Relaxed surfaces of SrBi4Nb2O11Te (Pmc21)

Miller indices refer to the conventional cell with roughly a = 18.8 Å, b = 5.6 Å, c = 5.6 Å. A slab's termination, or an adsorbate's site, needn't be the most stable one. Unless it was free, the lattice is the bulk crystal's, which may come from another functional.

A (100) slab (16 Bi, 8 Nb, 44 O, 4 Sr and 4 Te atoms), relaxed in r2SCAN:
76
Lattice="7.9284 0 0 0.0357 7.9283 0 0 0 34.302" pbc="T T F"
Te 4.606 2.837 7.747
Te 4.666 6.793 7.728
Bi 3.194 0.805 9.426
Bi 3.169 4.824 9.41
Bi 6.741 0.867 9.729
Bi 6.836 4.821 9.743
O 6.965 2.835 10.741
O 4.911 4.841 10.823
O 6.908 6.828 10.782
O 0.786 0.841 10.863
O 4.856 0.918 10.851
O 2.826 2.914 10.929
O 0.718 4.848 10.978
O 2.868 6.743 11.026
Bi 0.851 2.741 12.012
Bi 0.82 6.813 12.023
Bi 4.465 2.692 12.284
Bi 4.625 6.457 12.301
O 7.128 0.888 13.183
O 2.985 1.386 13.225
O 3.473 4.798 13.234
O 6.652 5.192 13.218
O 3.256 6.99 14.922
Nb 6.917 0.984 14.966
Nb 6.902 4.947 14.997
O 1.059 5.175 15.003
Nb 2.95 0.928 15.1
O 5.034 1.231 15.091
O 7.176 3.034 15.116
Nb 2.936 4.91 15.128
O 1.056 0.917 15.392
O 2.907 3.046 15.421
O 5.06 4.895 15.512
O 6.918 7.008 15.454
O 3.248 0.893 17.064
Sr 4.913 2.925 17.14
O 2.909 5.251 17.06
Sr 4.941 6.891 17.143
O 6.855 1.287 17.242
Sr 0.959 2.927 17.159
O 7.23 4.858 17.238
Sr 0.966 6.889 17.162
O 1.078 0.931 18.791
O 2.936 3.044 18.848
O 5.038 4.881 18.91
O 6.889 7.01 18.881
Nb 6.882 0.946 19.174
Nb 6.932 4.892 19.202
O 1.087 5.196 19.211
O 3.23 6.999 19.186
Nb 2.919 0.983 19.305
O 5.005 1.211 19.299
Nb 2.971 4.948 19.336
O 7.202 3.026 19.38
O 7.419 0.834 21.068
O 2.67 1.228 21.084
O 3.181 4.852 21.119
O 6.967 5.35 21.077
Bi 0.643 2.493 22.001
Bi 0.519 6.657 22.018
Bi 4.767 2.848 22.279
Bi 4.833 6.706 22.29
O 4.664 0.884 23.324
O 6.815 2.779 23.276
O 4.768 4.805 23.439
O 6.808 6.878 23.373
O 0.929 0.877 23.479
O 2.926 2.864 23.52
O 0.91 4.882 23.451
O 3.019 6.8 23.561
Bi 2.854 0.857 24.559
Bi 2.795 4.832 24.574
Bi 7.115 0.86 24.892
Bi 7.176 4.769 24.876
Te 0.684 2.829 26.574
Te 0.66 6.801 26.555

A (100) slab (8 Bi, 4 Nb, 22 O, 2 Sr and 2 Te atoms), relaxed in r2SCAN with the first 20 atoms held:
38
Lattice="5.5936 0 0 0 5.6188 0 0 0 32.3202" pbc="T T F"
Bi 4.311 2.32 12.171
Bi 1.283 5.13 12.171
O 4.525 0.223 13.243
O 1.068 3.032 13.243
O 2.923 1.676 15.054
Nb 1.402 2.808 15.075
O 2.671 4.485 15.054
Nb 4.192 5.618 15.075
O 0.102 1.469 15.46
O 5.491 4.278 15.46
O 3.938 0.205 17.151
Sr 4.192 2.795 17.151
O 1.655 3.015 17.151
Sr 1.401 5.605 17.151
O 0.102 1.469 18.842
O 5.491 4.278 18.842
O 2.923 1.676 19.248
Nb 1.402 2.808 19.227
O 2.671 4.485 19.248
Nb 4.192 5.618 19.227
Te 2.187 0.143 7.262
Te 3.407 2.952 7.262
Bi 1.475 2.524 9.631
Bi 4.118 5.333 9.631
O 2.91 1.286 10.786
O 2.684 4.096 10.786
O 0.078 1.15 10.971
O 5.515 3.96 10.971
O 4.591 0.208 21.08
O 1.002 3.017 21.08
Bi 4.473 2.38 22.094
Bi 1.121 5.19 22.094
O 0.182 1.203 23.373
O 5.411 4.012 23.373
O 3.017 1.431 23.571
O 2.577 4.24 23.571
Bi 1.58 2.588 24.668
Bi 4.014 5.397 24.668

A (100) slab (8 Bi, 4 Nb, 22 O, 2 Sr and 2 Te atoms), relaxed in r2SCAN with the first 20 atoms held:
38
Lattice="5.5936 0 0 0 5.6188 0 0 0 32.3202" pbc="T T F"
Bi 4.311 2.32 12.171
Bi 1.283 5.13 12.171
O 4.525 0.223 13.243
O 1.068 3.032 13.243
O 2.923 1.676 15.054
Nb 1.402 2.808 15.075
O 2.671 4.485 15.054
Nb 4.192 5.618 15.075
O 0.102 1.469 15.46
O 5.491 4.278 15.46
O 3.938 0.205 17.151
Sr 4.192 2.795 17.151
O 1.655 3.015 17.151
Sr 1.401 5.605 17.151
O 0.102 1.469 18.842
O 5.491 4.278 18.842
O 2.923 1.676 19.248
Nb 1.402 2.808 19.227
O 2.671 4.485 19.248
Nb 4.192 5.618 19.227
Te 2.26 0.29 7.22
Te 3.333 3.099 7.22
Bi 1.475 2.526 9.622
Bi 4.118 5.336 9.622
O 2.928 1.313 10.761
O 2.666 4.122 10.761
O 0.086 1.146 10.98
O 5.507 3.956 10.98
O 4.587 0.21 21.085
O 1.006 3.02 21.085
Bi 4.461 2.374 22.078
Bi 1.132 5.183 22.078
O 0.162 1.197 23.38
O 5.431 4.006 23.38
O 2.994 1.399 23.517
O 2.6 4.209 23.517
Bi 1.574 2.58 24.628
Bi 4.019 5.389 24.628
